Relaxed structures: GaN/AlN on Al0.625Ga0.375N(10−10)

Each layer is strained to the substrate's lattice, and an alloy is one quasirandom cell.

A superlattice of the two layers (Al8Ga8N16), relaxed in r2SCAN:
32
Lattice="5.049 0 0 0 3.132 0 0 0 21.8456" pbc="T T T"
N 0.667 1.566 0.889
Ga 3.779 1.566 0.922
Ga 1.252 0 1.859
N 3.183 0 1.879
N 0.657 0 3.703
Ga 3.78 0 3.72
Ga 1.255 1.566 4.659
N 3.181 1.566 4.675
N 0.657 1.566 6.502
Ga 3.779 1.566 6.518
Ga 1.255 0 7.456
N 3.182 0 7.473
N 0.659 0 9.297
Ga 3.777 0 9.317
Ga 1.255 1.566 10.255
N 3.192 1.566 10.288
N 0.623 1.566 12.103
Al 3.771 1.566 12.072
N 3.154 0 12.944
Al 1.245 0 12.96
N 0.631 0 14.746
Al 3.766 0 14.733
Al 1.241 1.566 15.623
N 3.155 1.566 15.611
N 0.631 1.566 17.411
Al 3.766 1.566 17.399
Al 1.241 0 18.288
N 3.155 0 18.276
N 0.63 0 20.078
Al 3.77 0 20.062
N 3.147 1.566 20.919
Al 1.246 1.566 20.95
